Relaxed crystal structures

Be2ZrO4 (Pba2), relaxed in r2SCAN:
{"group": "Pba2", "cell": {"a": 5.157, "b": 5.172, "c": 9.125}, "sites": [["Be", "4c", 0.0072, 0.2364, 0], ["Be", "4c", 0.2363, 0.4872, 0.2152], ["Zr", "2a", 0, 0, 0.4702], ["Zr", "2b", 0, 0.5, 0.7454], ["O", "2a", 0, 0, 0.1117], ["O", "2b", 0, 0.5, 0.103], ["O", "4c", 0.2393, 0.7389, 0.8892], ["O", "4c", 0.2456, 0.2822, 0.6069], ["O", "4c", 0.2466, 0.2306, 0.3258]]}

ZrSiO4 (I41/a), relaxed in PBEsol:
{"group": "I4_1/a", "origin": 2, "cell": {"a": 4.734, "c": 10.466}, "sites": [["Zr", "4b", 0, 0.25, 0.625], ["Si", "4a", 0, 0.25, 0.125], ["O", "16f", 0.159, -0.0095, 0.2033]]}

ZrSi2O6 (P-31m), relaxed in r2SCAN:
{"group": "P-31m", "cell": {"a": 4.632, "c": 4.543}, "sites": [["Zr", "1a", 0, 0, 0], ["Si", "2d", "1/3", "2/3", 0.5], ["O", "6k", 0.3628, 0, 0.2855]]}
